Relaxed structures: Nb2AgF12

In a sheet of Nb2AgF12, one F atom in 24 (site 3 of 6) was replaced by O, Cl or Br. All runs used one cell of 30 atoms, in which the atoms and the in-plane lattice relaxed.

A sheet of Nb2AgF12, relaxed in r2SCAN:
30
Lattice="-7.4356 4.9373 0 -2.7486 -5.0365 0 0 0 20.8955" pbc="T T F"
F -1.997 -2.777 6.561
F -4.34 2.21 6.561
F -8.716 -0.717 7.193
F -3.624 -0.667 7.193
F -4.242 -3.206 8.085
Nb -2.777 -2.056 8.06
F -6.586 1.781 8.085
Nb -5.12 2.931 8.06
F -6.299 -1.137 8.531
F -1.207 -1.087 8.531
F -1.984 -3.432 9.304
F -4.327 1.555 9.304
F -3.499 -1.256 9.778
F -5.842 3.731 9.778
Ag -5.092 -0.05 10.448
Ag 0 0 10.448
F -4.342 -3.83 11.118
F -6.686 1.157 11.118
F -5.857 -1.654 11.591
F -8.2 3.333 11.591
F -8.977 0.988 12.364
F -3.885 1.037 12.364
Nb -5.064 -3.031 12.836
F -3.598 -1.88 12.81
Nb -7.408 1.956 12.836
F -5.942 3.107 12.81
F -6.561 0.568 13.703
F -1.468 0.617 13.703
F -5.844 -2.309 14.335
F -8.187 2.678 14.335

A sheet of Nb2AgF12, relaxed in PBEsol:
30
Lattice="-7.9501 4.9952 0 -2.8773 -5.0029 0 0 0 20.8955" pbc="T T F"
F -2.21 -2.692 6.582
F -4.747 2.307 6.582
F -9.171 -0.527 7.13
F -3.758 -0.523 7.13
F -4.525 -3.004 8.031
F -7.061 1.995 8.031
Nb -3.007 -1.929 8.051
Nb -5.543 3.07 8.051
F -6.848 -1.014 8.593
F -1.434 -1.01 8.593
F -2.287 -3.342 9.299
F -4.823 1.657 9.299
F -3.782 -1.101 9.733
F -6.318 3.898 9.733
Ag -5.414 -0.004 10.448
Ag 0 0 10.448
F -4.509 -3.906 11.163
F -7.046 1.093 11.163
F -6.004 -1.664 11.597
F -8.54 3.335 11.597
F -9.393 1.002 12.303
F -3.979 1.006 12.303
Nb -5.284 -3.078 12.844
Nb -7.82 1.922 12.844
F -3.766 -2.003 12.864
F -6.303 2.996 12.864
F -7.07 0.515 13.766
F -1.656 0.519 13.766
F -6.081 -2.315 14.313
F -8.617 2.684 14.313

A sheet of Nb2AgF12, relaxed in r2SCAN+D3(BJ)-ATM:
30
Lattice="-7.3406 4.9149 0 -2.7018 -4.996 0 0 0 20.8955" pbc="T T F"
F -1.946 -2.765 6.555
F -4.266 2.191 6.555
F -8.593 -0.692 7.196
F -3.572 -0.651 7.196
F -4.18 -3.197 8.093
Nb -2.72 -2.041 8.056
F -6.5 1.758 8.093
Nb -5.039 2.915 8.056
F -6.169 -1.11 8.509
F -1.147 -1.069 8.509
F -1.917 -3.405 9.305
F -4.236 1.55 9.305
F -3.422 -1.244 9.782
F -5.742 3.711 9.782
Ag -5.021 -0.041 10.448
Ag 0 0 10.448
F -4.301 -3.792 11.114
F -6.62 1.163 11.114
F -5.806 -1.631 11.591
F -8.125 3.324 11.591
F -8.895 0.988 12.387
F -3.874 1.029 12.387
Nb -5.003 -2.996 12.839
F -3.543 -1.839 12.803
Nb -7.323 1.96 12.839
F -5.862 3.116 12.803
F -6.47 0.57 13.7
F -1.449 0.611 13.7
F -5.777 -2.272 14.34
F -8.096 2.683 14.34

O substituting for F (site 3 of 6) in a sheet of Nb2AgF12, 1 in 24, relaxed in r2SCAN:
30
Lattice="-7.4258 4.8419 0 -2.8043 -5.0437 0 0 0 20.8955" pbc="T T F"
F -2.333 -2.611 6.593
F -4.148 2.156 6.579
F -8.718 -0.866 7.098
F -3.926 -0.633 7.373
F -6.451 1.575 7.976
Nb -5.079 2.825 8.01
Nb -2.969 -1.976 8.223
F -4.325 -3.27 8.281
F -1.258 -1.169 8.533
F -6.376 -1.248 8.639
F -4.281 1.441 9.343
F -2.037 -3.424 9.361
F -5.911 3.567 9.684
O -3.526 -1.145 9.946
Ag -5.019 -0.105 10.41
Ag -0.048 -0.019 10.357
F -6.606 1.023 11.012
F -4.339 -3.821 11.195
F -5.78 -1.617 11.546
F -8.209 3.189 11.496
F -8.929 0.832 12.264
F -3.868 1.101 12.328
Nb -7.395 1.843 12.735
F -5.947 3.015 12.693
Nb -5.088 -3.037 12.869
F -3.624 -1.893 12.959
F -6.506 0.474 13.594
F -1.514 0.614 13.789
F -8.161 2.541 14.247
F -5.964 -2.287 14.301

O substituting for F (site 3 of 6) in a sheet of Nb2AgF12, 1 in 24, relaxed in PBEsol:
30
Lattice="-7.8815 4.9235 0 -2.9172 -5.0379 0 0 0 20.8955" pbc="T T F"
F -4.321 2.221 6.643
F -2.62 -2.625 6.657
F -9.029 -0.799 6.914
F -4.211 -0.644 7.311
F -6.738 1.659 7.798
Nb -5.391 2.921 7.958
Nb -3.256 -1.919 8.261
F -4.664 -3.134 8.449
F -1.543 -1.137 8.613
F -6.877 -1.147 8.732
F -2.3 -3.435 9.312
F -4.687 1.534 9.362
F -6.423 3.662 9.505
O -3.732 -0.957 9.918
Ag -0.074 -0.049 10.327
Ag -5.289 -0.042 10.432
F -6.917 0.998 11.044
F -4.426 -3.884 11.325
F -5.904 -1.595 11.538
F -8.552 3.205 11.459
F -9.282 0.842 12.171
F -3.929 1.191 12.329
Nb -7.777 1.848 12.715
F -6.303 2.982 12.695
Nb -5.247 -3.02 12.911
F -3.768 -1.897 12.982
F -6.947 0.497 13.653
F -1.664 0.656 13.944
F -8.59 2.587 14.183
F -6.12 -2.177 14.294

O substituting for F (site 3 of 6) in a sheet of Nb2AgF12, 1 in 24, relaxed in r2SCAN+D3(BJ)-ATM:
30
Lattice="-7.3076 4.8266 0 -2.748 -5.0099 0 0 0 20.8955" pbc="T T F"
F -2.251 -2.617 6.587
F -4.096 2.146 6.564
F -8.598 -0.834 7.121
F -3.834 -0.621 7.357
F -6.379 1.566 7.996
Nb -5.005 2.815 8.01
Nb -2.892 -1.97 8.21
F -4.24 -3.272 8.264
F -1.182 -1.158 8.51
F -6.232 -1.228 8.61
F -4.187 1.436 9.332
F -1.959 -3.398 9.368
F -5.789 3.55 9.708
O -3.454 -1.15 9.938
Ag -4.937 -0.099 10.407
Ag -0.045 -0.015 10.364
F -6.518 1.035 11.014
F -4.285 -3.779 11.178
F -5.715 -1.598 11.549
F -8.107 3.192 11.506
F -8.824 0.845 12.297
F -3.838 1.083 12.348
Nb -7.284 1.856 12.747
F -5.838 3.029 12.69
Nb -5.004 -3.006 12.868
F -3.546 -1.853 12.946
F -6.395 0.484 13.6
F -1.464 0.611 13.771
F -5.874 -2.266 14.31
F -8.036 2.56 14.263

Br substituting for F (site 3 of 6) in a sheet of Nb2AgF12, 1 in 24, relaxed in r2SCAN (doubtful: the cells may differ in a second way, such as a distortion that only some of them made, so their differences needn't come from the stated change):
30
Lattice="-7.8069 5.6887 0 -2.4487 -5.1126 0 0 0 20.8955" pbc="T T F"
F -2.48 -3.605 6.175
F -3.171 -0.962 6.597
F -4.451 2.894 6.799
F -8.655 -0.209 7.08
Nb -2.682 -2.459 7.576
F -1.057 -1.616 7.949
F -6.752 2.28 8.016
F -4.412 -2.603 8.202
Nb -5.465 3.62 8.178
F -6.404 -0.489 8.776
F -2.219 -3.7 8.959
F -4.587 2.251 9.467
F -6.44 4.341 9.688
Br -2.82 -0.345 9.895
Ag -4.999 0.561 10.533
Ag -0.444 -0.121 10.741
F -6.786 1.487 11.116
F -3.71 -3.202 11.49
F -5.414 -1.103 11.639
F -8.497 3.467 11.574
F -9.113 0.999 12.205
F -3.728 1.698 12.44
Nb -7.676 2.178 12.796
Nb -4.651 -2.437 13.036
F -6.257 3.354 12.978
F -3.284 -1.172 13.145
F -6.823 0.794 13.673
F -3.901 -3.761 14.069
F -8.657 2.776 14.234
F -5.623 -1.675 14.405

Br substituting for F (site 3 of 6) in a sheet of Nb2AgF12, 1 in 24, relaxed in PBEsol (doubtful: the cells may differ in a second way, such as a distortion that only some of them made, so their differences needn't come from the stated change):
30
Lattice="-8.0221 5.548 0 -2.6169 -5.1244 0 0 0 20.8955" pbc="T T F"
F -2.82 -3.514 6.201
F -3.227 -0.838 6.669
F -4.408 2.953 6.809
F -8.901 -0.277 7.037
Nb -2.877 -2.384 7.63
F -6.764 2.169 7.802
F -1.161 -1.751 7.985
Nb -5.565 3.553 8.135
F -4.6 -2.377 8.293
F -2.521 -3.738 8.943
F -6.791 -0.546 8.931
F -4.717 2.134 9.418
F -6.705 4.147 9.575
Br -2.859 -0.371 9.947
Ag -5.082 0.487 10.531
Ag -0.465 -0.172 10.682
F -6.851 1.418 11.206
F -8.721 3.302 11.497
F -3.817 -3.32 11.598
F -5.479 -1.159 11.632
F -9.328 0.773 11.89
F -3.724 1.716 12.418
Nb -8.026 1.953 12.742
Nb -4.809 -2.504 13.084
F -3.434 -1.256 13.219
F -6.735 3.178 13.247
F -7.288 0.549 13.681
F -9.239 2.421 14.047
F -4.167 -3.833 14.175
F -5.803 -1.696 14.409

Br substituting for F (site 3 of 6) in a sheet of Nb2AgF12, 1 in 24, relaxed in r2SCAN+D3(BJ)-ATM (doubtful: the cells may differ in a second way, such as a distortion that only some of them made, so their differences needn't come from the stated change):
30
Lattice="-7.7161 5.7447 0 -2.3068 -5.0073 0 0 0 20.8955" pbc="T T F"
F -2.191 -3.489 6.175
F -3.081 -0.888 6.579
F -4.486 2.762 6.792
F -8.416 -0.117 7.008
Nb -2.533 -2.361 7.562
F -0.967 -1.414 7.973
F -4.276 -2.638 8.095
F -6.777 2.352 8.097
Nb -5.411 3.626 8.152
F -6.141 -0.414 8.637
F -2.05 -3.54 8.989
F -4.544 2.295 9.481
F -6.288 4.451 9.667
Br -2.801 -0.316 9.874
Ag -4.951 0.603 10.545
Ag -0.424 -0.098 10.724
F -6.734 1.513 11.121
F -3.612 -3.106 11.511
F -8.364 3.553 11.554
F -5.344 -1.047 11.671
F -8.99 1.154 12.346
F -3.739 1.65 12.51
Nb -7.506 2.323 12.812
F -6.039 3.455 12.823
Nb -4.527 -2.349 13.07
F -3.162 -1.079 13.139
F -6.649 0.966 13.725
F -3.749 -3.643 14.119
F -8.392 3.042 14.255
F -5.496 -1.56 14.427
